Relaxed surfaces of HfTi2N3 (P-3m1)

Miller indices refer to the conventional cell with roughly a = 3.1 Å, c = 7.5 Å. A slab's termination, or an adsorbate's site, needn't be the most stable one. Unless it was free, the lattice is the bulk crystal's, which may come from another functional.

A (01-12) slab (5 Hf, 15 N and 10 Ti atoms), relaxed in r2SCAN:
30
Lattice="3.0816 0 0 0 9.1809 0 0 0 23.7713" pbc="T T F"
N 1.541 1.57 7.443
N 1.541 4.617 7.536
N 1.541 7.596 7.505
Hf 0 9.148 7.561
Ti 0 3.162 7.671
Ti 0 6.075 7.742
Hf 1.541 1.552 9.695
N 0 3.145 9.693
Ti 1.541 4.648 9.706
N 0 6.145 9.741
N 0 9.14 9.688
Ti 1.541 7.632 9.756
Ti 0 6.231 11.832
N 1.541 1.503 11.901
Hf 0 3.103 11.886
N 1.541 4.703 11.87
N 1.541 7.694 11.886
Ti 0 9.156 11.939
N 0 0.061 14.03
Ti 1.541 7.755 14.015
Ti 1.541 1.558 14.065
N 0 3.062 14.078
Hf 1.541 4.654 14.076
N 0 6.247 14.083
Ti 0 0.131 16.029
Ti 0 3.044 16.1
N 1.541 1.589 16.236
Hf 0 6.239 16.21
N 1.541 4.636 16.329
N 1.541 7.791 16.267
